Relaxed point defects in Mg6In2N (P4/mmm)

Each is one defect in a periodic cell, named by the atoms that it adds and removes. Nearby atoms may have rearranged, and its site needn't be the most stable one. Unless it was free, the lattice is the bulk crystal's, which may come from another functional.

One interstitial H atom (HIn4Mg12N2), relaxed in r2SCAN with the lattice free:
19
Lattice="-4.3857 -4.3857 0 -8.7715 0 0 21.9287 0 -8.868" pbc="T T T"
Mg 13.097 -2.255 -8.754
Mg 17.483 -2.255 -8.754
N 13.097 -0.063 -8.75
Mg 15.29 -0.063 -8.754
N 17.483 -0.063 -8.757
Mg 19.676 -0.063 -8.754
Mg 8.711 -0.063 -6.648
Mg 13.097 -0.063 -6.645
In 6.518 -2.255 -6.412
In 10.904 -2.255 -6.412
Mg 4.325 -2.266 -4.32
Mg -0.06 -2.245 -4.32
Mg 2.122 -0.063 -4.32
H 4.325 -0.063 -4.32
Mg 6.529 -0.063 -4.32
In -2.253 -2.255 -2.227
In 2.133 -2.255 -2.227
Mg -0.06 -0.063 -1.992
Mg 4.325 -0.063 -1.995

One interstitial O atom (In16Mg48N8O), relaxed in r2SCAN with the lattice free:
73
Lattice="-8.8146 0 -8.7356 0 -8.8146 8.7356 -17.6291 17.6291 -17.4711" pbc="T T T"
In -24.243 15.403 -23.883
Mg -22.017 13.205 -19.569
Mg -22.034 10.997 -17.462
N -22.034 13.205 -17.462
Mg -19.83 13.205 -17.476
N -17.627 13.205 -17.47
N -17.627 17.612 -17.462
Mg -22.034 8.797 -15.361
Mg -17.627 8.781 -15.355
Mg -17.627 13.205 -15.366
In -19.849 6.612 -15.185
In -15.405 6.612 -15.185
In -19.825 11.006 -15.147
In -15.429 11.006 -15.147
Mg -17.627 6.527 -13.095
Mg -22.013 6.581 -13.094
Mg -13.241 6.581 -13.095
Mg -19.818 8.777 -13.094
Mg -15.436 8.777 -13.094
Mg -17.627 10.984 -13.095
Mg -15.407 13.205 -13.095
In -19.848 6.612 -11.004
In -15.405 6.612 -11.004
In -15.429 11.006 -11.042
Mg -17.627 4.39 -10.87
Mg -13.237 4.39 -10.834
Mg -17.627 8.781 -10.834
Mg -13.22 8.797 -10.828
Mg -17.627 2.187 -8.74
Mg -13.22 2.182 -8.727
Mg -8.812 2.187 -8.713
Mg -15.424 4.39 -8.74
N -13.22 4.39 -8.727
Mg -11.016 4.39 -8.713
N -8.812 4.39 -8.72
Mg -17.627 6.593 -8.74
Mg -13.22 6.598 -8.727
Mg -8.812 6.593 -8.713
Mg -15.419 8.797 -8.727
N -13.22 8.797 -8.727
Mg -11.021 8.798 -8.727
N -8.812 8.798 -8.727
Mg -13.22 -0.017 -6.626
Mg -8.812 0 -6.619
Mg -13.203 4.39 -6.619
Mg -8.812 4.39 -6.585
In -11.011 -2.226 -6.412
In -11.034 2.168 -6.449
In -6.591 2.168 -6.449
Mg -8.812 -2.204 -4.359
Mg -11.003 0.004 -4.359
Mg -6.622 0.004 -4.359
Mg -13.199 2.2 -4.359
Mg -4.426 2.2 -4.359
Mg -8.812 2.254 -4.359
Mg -10.949 4.39 -4.359
O -8.812 4.39 -4.362
Mg -6.676 4.39 -4.359
In -11.011 -2.226 -2.306
In -6.614 -2.226 -2.306
In -11.034 2.169 -2.269
In -6.591 2.169 -2.269
Mg -8.812 -4.424 -2.088
Mg -8.812 0 -2.098
Mg -4.405 -0.017 -2.092
Mg -6.609 -4.424 0.022
Mg -4.405 -2.216 0.009
Mg -6.604 -0.017 0.009
N -4.405 -0.017 0.009
Mg -2.206 -0.017 0.009
Mg -4.422 -4.424 2.116
Mg -2.218 -4.424 4.377
In -2.196 -6.623 6.429

One interstitial C atom (CIn16Mg48N8), relaxed in r2SCAN with the lattice free:
73
Lattice="-8.8176 0 -8.7898 0 -8.8176 8.7898 -17.6353 17.6353 -17.5797" pbc="T T T"
In -24.191 15.39 -24.098
Mg -24.241 13.252 -21.982
Mg -22.052 15.441 -21.982
Mg -22.034 13.234 -19.688
Mg -22.034 11.038 -17.587
N -22.034 13.234 -17.587
Mg -19.838 13.234 -17.587
Mg -24.241 8.825 -17.541
Mg -17.625 15.44 -17.541
Mg -22.055 8.825 -15.48
Mg -17.625 8.825 -15.519
Mg -17.625 13.255 -15.48
In -19.826 6.624 -15.264
In -15.424 6.624 -15.264
In -19.826 11.025 -15.264
In -15.424 11.025 -15.264
Mg -17.625 6.611 -13.192
Mg -19.839 8.825 -13.192
Mg -15.411 8.825 -13.192
Mg -17.625 11.039 -13.192
In -19.826 6.624 -11.12
In -15.424 6.624 -11.12
In -15.424 11.025 -11.12
Mg -17.625 4.395 -10.904
Mg -13.216 4.416 -10.898
Mg -17.625 8.825 -10.865
Mg -13.195 8.825 -10.904
Mg -11.009 0.007 -8.751
Mg -17.625 2.209 -8.843
Mg -13.216 2.22 -8.797
Mg -8.807 2.209 -8.751
N -17.625 4.416 -8.797
Mg -15.412 4.416 -8.797
N -13.216 4.416 -8.797
Mg -11.02 4.416 -8.797
Mg -13.216 6.612 -8.797
N -13.216 8.825 -8.797
Mg -11.009 8.825 -8.843
N -8.807 0.007 -8.75
Mg -13.195 0.007 -6.69
Mg -13.216 4.416 -6.696
Mg -8.807 4.395 -6.69
Mg -8.807 0.007 -6.598
In -11.059 -2.245 -6.519
In -11.059 2.259 -6.519
In -6.555 2.259 -6.519
Mg -11.009 -4.383 -4.402
Mg -13.198 -2.194 -4.402
Mg -8.807 -2.145 -4.402
Mg -10.96 0.007 -4.402
C -8.807 0.007 -4.402
Mg -6.655 0.007 -4.402
Mg -13.198 2.208 -4.402
Mg -8.807 2.159 -4.402
Mg -4.417 2.208 -4.402
Mg -11.009 4.397 -4.402
Mg -6.606 4.397 -4.402
In -11.059 -2.245 -2.286
In -6.555 -2.245 -2.286
In -11.059 2.259 -2.286
In -6.555 2.259 -2.286
Mg -8.807 0.007 -2.206
Mg -8.807 -4.381 -2.114
Mg -4.42 0.007 -2.114
Mg -8.807 -2.195 -0.053
N -8.807 0.007 -0.055
Mg -6.606 0.007 -0.053
N -8.807 -4.402 -0.007
Mg -6.594 -4.402 -0.007
Mg -4.399 -2.206 -0.007
N -4.399 0.007 -0.007
Mg -4.399 -4.402 2.094
In -2.191 -6.61 6.46

One interstitial P atom (In16Mg48N8P), relaxed in r2SCAN with the lattice free:
73
Lattice="8.8196 0 8.9321 8.8195 -8.8195 0 17.6391 17.639 17.8643" pbc="T T T"
In 6.621 -2.202 2.346
In 2.261 2.258 2.289
Mg 11.071 -4.403 4.451
Mg 8.83 -2.235 4.451
Mg 6.587 0.007 4.451
Mg 4.419 2.248 4.451
In 11.039 -2.202 6.556
In 6.621 2.216 6.556
Mg 13.24 -4.403 6.812
Mg 8.83 0.007 6.764
Mg 13.254 0.007 6.806
Mg 8.83 4.431 6.806
N 13.24 -4.403 8.917
Mg 15.431 -4.403 8.917
Mg 13.24 -2.211 8.917
N 8.83 0.007 8.861
Mg 11.042 0.007 8.914
N 13.24 0.007 8.917
Mg 15.437 0.007 8.92
Mg 8.83 2.219 8.914
Mg 13.24 2.225 8.917
N 8.83 4.417 8.917
Mg 11.048 4.417 8.917
Mg 8.83 6.614 8.92
N 17.649 0.007 8.972
Mg 17.649 -4.417 11.027
Mg 13.225 0.007 11.027
Mg 13.24 4.417 11.022
Mg 17.649 0.007 11.07
In 15.398 6.575 11.221
In 19.859 -2.202 11.278
In 15.44 2.216 11.278
In 19.859 2.216 11.278
Mg 19.892 0.007 13.383
Mg 17.649 2.25 13.383
Mg 15.408 4.418 13.383
Mg 19.891 4.418 13.383
Mg 17.649 6.39 13.383
Mg 13.24 6.585 13.383
Mg 15.213 8.827 13.383
Mg 13.24 11.068 13.383
In 19.859 2.216 15.488
In 15.398 6.575 15.544
In 19.901 6.575 15.544
In 15.398 11.078 15.544
Mg 22.059 4.417 15.744
Mg 22.045 8.827 15.738
Mg 17.649 13.222 15.738
Mg 17.649 8.827 15.831
N 22.059 4.417 17.849
Mg 24.251 4.417 17.849
Mg 22.059 6.608 17.849
N 22.059 8.827 17.849
Mg 24.256 8.827 17.846
Mg 22.059 11.045 17.849
N 17.649 13.236 17.849
Mg 19.868 13.236 17.849
Mg 17.649 15.434 17.846
Mg 19.862 8.827 17.852
Mg 17.649 11.039 17.852
Mg 26.469 8.827 19.866
Mg 26.469 4.431 19.959
Mg 22.073 8.827 19.959
Mg 22.059 13.236 19.954
In 24.218 11.078 20.153
In 19.901 15.395 20.153
P 26.469 8.827 22.315
Mg 28.905 8.827 22.315
Mg 26.469 11.263 22.315
Mg 24.227 13.236 22.315
Mg 22.058 15.405 22.315
In 24.26 15.437 24.42
In 28.72 11.078 24.476

One interstitial F atom (FIn16Mg48N8, net moment 0.3 μB), relaxed in r2SCAN with the lattice free:
73
Lattice="8.7834 0 8.8955 8.7834 -8.7834 -0.0001 17.5667 17.5666 17.791" pbc="T T T"
In 6.588 -2.207 2.3
In 10.979 -6.599 2.384
Mg 10.979 -4.308 4.361
Mg 8.754 -2.207 4.432
Mg 6.588 -0.04 4.432
Mg 4.487 2.185 4.361
In 10.979 -2.233 6.558
In 6.561 2.185 6.558
Mg 13.174 -4.404 6.738
Mg 8.764 -0.031 6.771
Mg 13.195 -0.031 6.771
Mg 8.764 4.4 6.771
Mg 17.54 -6.599 8.88
Mg 15.357 -4.409 8.88
Mg 13.169 -2.221 8.88
N 8.794 -0.001 8.88
Mg 10.979 -0.038 8.88
N 13.165 -0.001 8.88
Mg 15.385 -0.005 8.88
Mg 13.202 2.185 8.88
N 8.794 4.37 8.88
Mg 10.979 4.407 8.88
N 13.165 4.37 8.88
Mg 8.79 6.591 8.88
Mg 17.547 -4.383 10.989
Mg 13.195 -0.031 10.989
Mg 17.568 -0.01 11.022
Mg 13.195 4.4 10.989
In 19.763 -2.18 11.202
In 15.398 2.185 11.202
In 15.371 6.576 11.195
In 19.763 2.185 11.637
Mg 15.371 4.41 13.328
Mg 13.204 6.576 13.328
Mg 17.538 6.576 13.328
Mg 15.371 8.743 13.328
Mg 19.763 -0.106 13.399
Mg 17.472 2.185 13.399
Mg 19.763 4.476 13.399
Mg 13.27 10.968 13.399
In 19.763 2.185 15.376
In 15.371 6.576 15.46
In 19.763 6.603 15.454
In 15.398 10.968 15.454
Mg 17.568 8.774 15.634
Mg 21.957 8.774 15.634
Mg 17.568 13.163 15.634
Mg 21.978 4.4 15.667
Mg 24.169 4.374 17.776
Mg 21.952 6.591 17.776
N 17.614 8.819 17.776
Mg 19.763 8.785 17.776
N 21.912 8.819 17.776
Mg 24.14 8.779 17.776
Mg 17.58 10.968 17.776
F 19.763 10.968 17.776
Mg 21.946 10.968 17.776
N 17.614 13.117 17.776
N 21.912 13.117 17.776
Mg 19.763 13.151 17.776
Mg 17.573 15.346 17.776
Mg 26.352 4.379 19.917
Mg 21.957 8.774 19.917
Mg 26.33 8.752 19.884
Mg 21.957 13.163 19.917
In 28.546 6.55 20.097
In 24.128 10.968 20.097
Mg 28.546 8.677 22.152
Mg 26.255 10.968 22.152
Mg 24.154 13.193 22.223
Mg 21.988 15.36 22.223
In 28.546 10.968 23.914
In 24.154 15.36 24.356

One interstitial B atom (BIn16Mg48N8), relaxed in r2SCAN with the lattice free:
73
Lattice="-8.8047 0 -8.8676 0 -8.8047 8.8676 -17.6094 17.6094 -17.7351" pbc="T T T"
In -24.182 15.378 -24.295
Mg -22.01 13.206 -19.855
Mg -24.208 8.804 -17.716
Mg -22.01 11.006 -17.742
N -22.01 13.206 -17.742
Mg -19.81 13.206 -17.742
Mg -17.607 15.405 -17.716
Mg -17.607 8.804 -15.654
Mg -22.012 8.804 -15.631
Mg -17.607 13.208 -15.631
In -19.81 6.601 -15.415
In -15.405 6.601 -15.415
In -19.81 11.006 -15.415
In -15.405 11.006 -15.415
Mg -22.007 6.591 -13.309
Mg -17.607 6.595 -13.309
Mg -19.816 8.804 -13.309
Mg -15.399 8.804 -13.309
Mg -17.607 11.012 -13.309
Mg -15.395 13.204 -13.309
In -19.81 6.601 -11.202
In -15.405 6.601 -11.202
In -15.405 11.006 -11.202
Mg -17.607 4.399 -10.986
Mg -13.205 4.401 -10.988
Mg -17.607 8.804 -10.964
Mg -13.203 8.804 -10.986
Mg -17.607 2.203 -8.902
Mg -13.205 2.201 -8.875
N -17.607 4.401 -8.875
Mg -15.405 4.401 -8.875
N -13.205 4.401 -8.875
Mg -11.005 4.401 -8.875
Mg -13.205 6.602 -8.875
N -13.205 8.804 -8.875
Mg -11.006 8.804 -8.902
Mg -11.006 -0.001 -8.848
N -8.803 -0.001 -8.842
Mg -8.803 2.203 -8.848
Mg -13.203 -0.001 -6.764
Mg -13.205 4.401 -6.762
Mg -8.803 4.399 -6.764
Mg -8.803 -0.001 -6.729
In -11.033 -2.231 -6.56
In -11.033 2.229 -6.56
In -6.572 2.229 -6.56
Mg -8.803 -2.265 -4.441
Mg -13.208 -2.213 -4.441
Mg -11.067 -0.001 -4.441
B -8.803 -0.001 -4.441
Mg -6.538 -0.001 -4.441
Mg -13.208 2.211 -4.441
Mg -8.803 2.263 -4.441
Mg -11.015 4.404 -4.441
Mg -6.59 4.404 -4.441
In -11.033 -2.231 -2.322
In -6.572 -2.231 -2.322
In -11.033 2.229 -2.322
In -6.572 2.229 -2.322
Mg -8.803 -0.001 -2.153
Mg -8.803 -4.401 -2.118
Mg -4.402 -0.001 -2.118
N -8.803 -4.403 -0.007
Mg -6.6 -4.403 -0.007
Mg -8.803 -2.205 -0.034
Mg -4.4 -2.203 -0.007
N -8.803 -0.001 -0.04
Mg -6.599 -0.001 -0.034
N -4.4 -0.001 -0.007
Mg -4.4 -4.403 2.106
Mg -4.398 -6.593 4.427
Mg -2.21 -4.406 4.427
In -2.2 -6.603 6.533

One interstitial Cu atom (CuIn16Mg48N8), relaxed in r2SCAN with the lattice free:
73
Lattice="-8.8278 0.0264 -8.872 0.0264 -8.8278 8.872 -17.7084 17.7084 -17.744" pbc="T T T"
In -24.26 15.512 -24.299
Mg -22.071 13.287 -19.837
Mg -22.055 11.079 -17.741
N -22.102 13.255 -17.72
Mg -19.863 13.288 -17.721
Mg -21.988 8.854 -15.668
Mg -17.654 8.849 -15.604
Mg -17.648 13.296 -15.629
In -19.851 6.652 -15.467
In -15.416 6.655 -15.416
In -19.848 11.087 -15.416
In -15.435 11.068 -15.401
Mg -19.928 4.535 -13.316
Mg -15.375 4.525 -13.316
Mg -21.969 6.576 -13.316
Mg -17.666 6.631 -13.316
Mg -19.872 8.837 -13.316
Mg -15.429 8.84 -13.316
Mg -17.663 11.074 -13.316
Mg -15.434 13.282 -13.316
In -19.851 6.652 -11.165
In -15.416 6.655 -11.216
In -15.435 11.068 -11.231
Mg -13.205 4.444 -11.02
Mg -17.649 4.516 -10.964
Mg -17.654 8.849 -11.028
Mg -13.208 8.855 -11.004
N -13.211 0.049 -8.868
Mg -17.633 2.245 -8.852
Mg -13.201 2.225 -8.891
N -17.6 4.438 -8.868
Mg -15.424 4.448 -8.891
N -13.248 4.401 -8.912
Mg -11.008 4.434 -8.911
Mg -13.215 6.641 -8.911
Mg -17.639 6.653 -8.896
Mg -15.43 8.844 -8.908
Mg -11.023 8.838 -8.864
N -17.629 8.874 -8.928
N -13.238 8.877 -8.892
N -17.602 0.047 -8.833
Mg -8.844 -0.049 -6.865
Mg -13.181 0.027 -6.757
Mg -13.217 4.432 -6.795
Mg -8.821 4.489 -6.796
In -10.997 -2.202 -6.579
In -10.992 2.244 -6.555
In -6.672 2.123 -6.359
Mg -10.967 -4.365 -4.444
Mg -13.16 -2.172 -4.444
Mg -8.779 -2.228 -4.444
Mg -6.128 -0.147 -4.444
Mg -11.023 0.016 -4.444
Cu -8.478 0.316 -4.444
Mg -13.195 2.241 -4.444
Mg -8.941 2.667 -4.444
In -6.672 2.123 -2.529
In -10.997 -2.202 -2.309
In -6.551 -2.197 -2.333
In -10.992 2.244 -2.333
Mg -8.768 -4.386 -2.132
Mg -4.306 -0.026 -2.092
Mg -8.844 -0.049 -2.023
Mg -8.779 -6.609 -0.036
N -8.746 -4.416 -0.02
Mg -6.57 -4.406 0.003
Mg -8.784 -2.201 0.008
Mg -4.361 -2.214 0.023
Mg -6.576 -0.011 0.02
Mg -2.168 -0.016 -0.024
Mg -4.35 -4.41 2.132
Mg -4.27 -6.58 4.428
In -2.14 -6.621 6.528

One interstitial S atom (In16Mg48N8S), relaxed in r2SCAN with the lattice free:
73
Lattice="8.8211 0 8.8963 8.8211 -8.8211 0 17.6423 17.6422 17.7926" pbc="T T T"
In 11.069 -6.577 2.289
In 6.62 -2.204 2.348
Mg 11.06 -4.414 4.441
Mg 8.823 -2.251 4.441
Mg 6.573 -0.001 4.441
Mg 4.41 2.236 4.441
In 11.026 -2.204 6.533
In 6.62 2.202 6.533
Mg 8.823 -0.001 6.726
Mg 13.234 -4.412 6.787
Mg 13.244 -0.001 6.78
Mg 8.823 4.42 6.78
N 8.823 -0.001 8.819
N 13.234 -4.412 8.889
Mg 15.426 -4.412 8.889
Mg 13.234 -2.219 8.889
Mg 17.644 -2.215 8.903
Mg 11.037 -0.001 8.875
N 13.234 -0.001 8.889
Mg 15.431 -0.001 8.903
Mg 8.823 2.213 8.875
Mg 13.234 2.217 8.889
N 8.823 4.41 8.889
Mg 11.042 4.41 8.889
N 17.644 -0.001 8.959
Mg 17.644 -4.422 10.998
Mg 13.223 -0.001 10.998
Mg 13.234 4.41 10.991
Mg 17.644 -0.001 11.052
In 19.847 -2.204 11.245
In 15.441 2.202 11.245
In 19.847 2.202 11.245
In 15.399 6.575 11.186
Mg 19.894 -0.001 13.337
Mg 17.644 2.249 13.337
Mg 15.408 4.412 13.337
Mg 19.881 4.412 13.337
Mg 17.644 6.376 13.337
Mg 13.236 6.583 13.337
Mg 15.2 8.82 13.337
Mg 13.236 11.057 13.337
In 19.847 2.202 15.43
In 15.399 6.575 15.489
In 19.89 6.575 15.489
In 15.399 11.065 15.489
Mg 22.055 4.41 15.683
Mg 22.045 8.82 15.676
Mg 17.644 13.22 15.676
Mg 17.644 8.82 15.79
Mg 26.466 2.213 17.799
N 22.055 4.41 17.785
Mg 24.247 4.41 17.785
Mg 22.055 6.602 17.785
Mg 19.858 8.82 17.799
N 22.055 8.82 17.785
Mg 24.252 8.82 17.771
Mg 22.055 11.039 17.785
N 17.644 13.231 17.785
Mg 19.863 13.231 17.785
Mg 17.644 15.428 17.771
Mg 26.466 8.82 19.781
Mg 26.466 4.42 19.894
Mg 22.065 8.82 19.894
Mg 22.055 13.231 19.888
In 28.711 6.575 20.082
In 24.22 11.065 20.082
S 26.466 8.82 22.233
Mg 28.91 8.82 22.233
Mg 26.466 11.264 22.233
Mg 24.229 13.228 22.233
Mg 22.052 15.405 22.233
In 24.262 15.438 24.326
In 28.711 11.065 24.385

One interstitial He atom (HeIn16Mg48N8), relaxed in r2SCAN with the lattice free:
73
Lattice="-8.8283 8.819 -0.0002 0 8.819 -8.8422 -17.6565 17.6381 -17.6848" pbc="T T T"
In -15.453 24.249 -24.191
In -19.873 28.647 -24.163
Mg -22.016 28.647 -22.163
Mg -17.663 24.236 -22.1
Mg -19.856 26.423 -22.098
Mg -24.272 30.894 -22.148
In -24.2 28.647 -20.22
In -19.86 24.244 -20.006
In -15.45 24.222 -20.011
In -19.874 28.647 -20.013
Mg -17.639 22.012 -19.798
Mg -13.249 22.026 -19.8
Mg -22.077 26.448 -19.8
Mg -17.663 26.432 -19.791
N -17.652 17.668 -17.679
Mg -18.103 19.828 -17.679
He -16.248 19.828 -17.682
Mg -13.192 19.828 -17.678
N -17.652 21.988 -17.679
N -13.252 22.027 -17.678
Mg -19.885 22.139 -17.68
Mg -15.441 22.185 -17.678
Mg -22.061 24.242 -17.68
Mg -17.672 24.238 -17.68
Mg -24.269 26.29 -17.678
N -22.081 26.448 -17.678
Mg -19.862 26.437 -17.679
N -17.651 26.448 -17.681
Mg -17.64 17.643 -15.561
Mg -13.248 17.629 -15.557
Mg -8.834 17.613 -15.57
Mg -17.64 22.012 -15.561
Mg -13.248 22.027 -15.557
Mg -22.063 22.053 -15.572
In -11.031 15.423 -15.353
In -6.625 15.406 -15.348
In -11.042 19.828 -15.345
In -15.374 19.828 -15.135
Mg -11.027 13.232 -13.256
Mg -13.227 15.42 -13.259
Mg -8.834 15.419 -13.258
Mg -11.025 17.604 -13.262
Mg -6.618 13.258 -13.211
Mg -15.446 17.578 -13.211
Mg -17.681 19.828 -13.229
Mg -13.187 19.828 -13.198
In -11.032 15.412 -11.164
In -6.622 15.433 -11.169
In -15.447 19.828 -11.168
In -11.042 19.828 -11.202
Mg -8.835 13.224 -10.949
Mg -13.234 17.602 -10.947
Mg -8.841 11.009 -8.838
Mg -4.355 11.009 -8.838
Mg -11.034 13.218 -8.837
N -8.823 13.207 -8.838
Mg -6.62 13.23 -8.839
N -4.422 13.216 -8.838
Mg -13.233 15.414 -8.837
Mg -8.844 15.417 -8.838
Mg -11.057 17.517 -8.838
Mg -15.448 17.607 -8.839
N -13.25 17.621 -8.839
Mg -4.406 8.783 -6.729
Mg -8.834 13.223 -6.727
In -2.203 6.595 -6.511
In -6.619 11.009 -6.514
Mg -6.616 8.761 -4.464
Mg -2.197 4.414 -4.419
Mg -4.399 6.597 -4.417
Mg -8.847 11.009 -4.445
Mg -4.405 4.415 -2.105
Mg -8.811 8.824 -2.113

One interstitial Be atom (BeIn16Mg48N8), relaxed in r2SCAN with the lattice free:
73
Lattice="-8.867 -8.8706 0.0002 0.0247 -8.8902 8.7867 17.7331 17.7424 17.5717" pbc="T T T"
Mg -4.428 -6.665 4.355
Mg -2.218 -4.444 4.406
Mg -0.013 -2.218 4.417
Mg 2.193 -0.01 4.414
In -6.693 -11.141 6.458
In -2.239 -6.69 6.45
Mg -4.411 -8.913 6.663
Mg -0.022 -4.539 6.662
Mg -6.651 -13.368 8.78
N -4.441 -13.346 8.78
Mg -4.303 -11.174 8.78
N -4.379 -8.983 8.78
Mg -2.205 -8.892 8.78
N -0.013 -8.915 8.78
Mg 0 -6.718 8.78
N -0.028 -4.559 8.78
Mg -2.255 -4.544 8.78
Mg -0.061 -2.461 8.78
Mg 2.393 -0.528 8.78
Mg 4.4 2.183 8.78
Mg -4.436 -13.339 10.893
Mg -0.001 -8.904 10.898
Mg -0.022 -4.539 10.898
Mg 4.456 -0.042 10.897
In -2.214 -11.118 11.147
In 2.21 -6.69 11.105
In 2.174 -2.27 11.102
In 6.628 2.181 11.11
Mg 2.215 -4.437 13.141
Mg 8.853 6.653 13.142
Mg 11.059 8.861 13.146
Mg 0.001 -6.685 13.199
Mg 4.435 -2.227 13.192
Mg 6.661 -0.023 13.204
Mg 4.439 2.206 13.205
Mg 6.649 4.427 13.154
In 2.314 -6.585 15.145
In 2.189 -2.248 15.237
In 6.607 2.165 15.242
In -2.142 -11.046 15.327
Mg 4.337 -0.031 15.448
Mg 8.835 4.448 15.449
Mg 4.474 -4.426 15.46
Mg 0.117 -8.786 15.612
N 0.693 -8.209 17.566
Be 1.801 -7.095 17.566
N 4.448 -4.452 17.566
Mg 4.337 -2.264 17.566
Mg 6.415 -0.07 17.566
Mg 8.345 2.381 17.566
Mg 11.061 4.402 17.566
N 8.762 4.479 17.566
Mg 8.853 6.654 17.566
N 13.183 8.834 17.566
Mg 11.026 8.859 17.566
Mg 13.245 11.078 17.566
Mg 15.439 13.426 17.566
Mg 8.983 0.084 19.521
Mg 4.474 -4.426 19.673
Mg 8.835 4.448 19.682
Mg 13.204 8.839 19.683
In 6.724 -2.175 19.806
In 11.056 6.623 19.894
In 15.474 11.036 19.889
In 11.181 2.286 19.987
Mg 6.661 -0.022 21.929
Mg 8.867 2.186 21.933
Mg 13.301 6.644 21.94
Mg 11.082 4.434 21.991
In 6.652 -2.246 23.986
In 11.076 2.181 24.027
Mg 8.865 -0.033 24.234
Mg 13.298 4.403 24.239
